Relaxed structures: In0.625Ga0.375As/AlSb on GaSb(001)

Each layer is strained to the substrate's lattice, and an alloy is one quasirandom cell.

A superlattice of the two layers (Al24As24Ga7In17Sb24), relaxed in r2SCAN:
96
Lattice="8.6394 0 0 0 8.6394 0 0 0 35.8251" pbc="T T T"
Ga 4.313 4.32 0.647
In 0.009 0 0.704
In 4.311 0 0.697
In 0.008 4.32 0.686
As 2.28 4.32 2.084
As 6.361 4.32 2.05
As 2.162 0 2.223
As 6.478 0 2.188
In 6.437 2.203 3.624
In 6.437 6.436 3.624
In 2.207 2.203 3.671
In 2.207 6.436 3.671
As 8.619 2.273 5.097
As 8.619 6.366 5.097
As 4.347 2.16 5.221
As 4.347 6.479 5.221
Ga 4.36 0 6.523
In 8.596 0 6.49
Ga 4.354 4.32 6.506
Ga 8.596 4.32 6.48
As 2.153 4.32 7.706
As 2.264 0 7.815
As 6.477 4.32 7.872
As 6.373 0 7.978
In 2.198 2.199 9.246
In 2.198 6.44 9.246
Ga 6.443 2.197 9.25
Ga 6.443 6.443 9.25
As 8.538 2.159 10.576
As 8.538 6.48 10.576
As 4.423 2.272 10.7
As 4.423 6.367 10.7
In 4.366 0 12.091
In 8.592 0 12.081
Ga 4.375 4.32 12.11
In 8.6 4.32 12.078
As 2.259 4.32 13.445
As 2.158 0 13.529
As 6.392 4.32 13.55
As 6.482 0 13.636
In 2.182 2.183 15.01
In 2.182 6.457 15.01
In 6.462 2.184 15.087
In 6.462 6.456 15.087
As 0.022 2.178 16.557
As 4.3 2.164 16.599
As 0.022 6.462 16.557
As 4.3 6.476 16.599
Al 0.013 0 17.827
Al 4.308 0 17.867
Al 0.013 4.32 17.858
Al 4.307 4.32 17.878
Sb 2.15 0 19.401
Sb 6.491 0 19.375
Sb 2.155 4.32 19.417
Sb 6.485 4.32 19.39
Al 2.156 2.156 20.945
Al 6.484 2.157 20.927
Al 2.156 6.483 20.945
Al 6.484 6.483 20.927
Sb 4.325 2.158 22.477
Sb 8.635 2.159 22.484
Sb 4.325 6.482 22.477
Sb 8.635 6.481 22.484
Al 4.322 0 24.024
Al 8.637 0 24.026
Al 4.322 4.32 24.023
Al 8.637 4.32 24.025
Sb 2.16 0 25.565
Sb 6.479 0 25.57
Sb 2.158 4.32 25.568
Sb 6.481 4.32 25.573
Al 2.156 2.157 27.112
Al 6.483 2.157 27.115
Al 2.156 6.482 27.112
Al 6.483 6.482 27.115
Sb 4.319 2.158 28.65
Sb 4.319 6.481 28.65
Sb 0 2.15 28.666
Sb 0 6.489 28.666
Al 4.32 0 30.193
Al 8.638 0 30.233
Al 4.32 4.32 30.189
Al 8.638 4.32 30.194
Sb 2.162 4.32 31.728
Sb 6.476 4.32 31.734
Sb 2.181 0 31.76
Sb 6.458 0 31.765
Al 2.18 2.174 33.29
Al 6.459 2.174 33.299
Al 2.18 6.465 33.29
Al 6.459 6.465 33.299
Sb 0.005 2.155 34.781
Sb 0.005 6.485 34.781
Sb 4.315 2.236 34.861
Sb 4.315 6.403 34.861
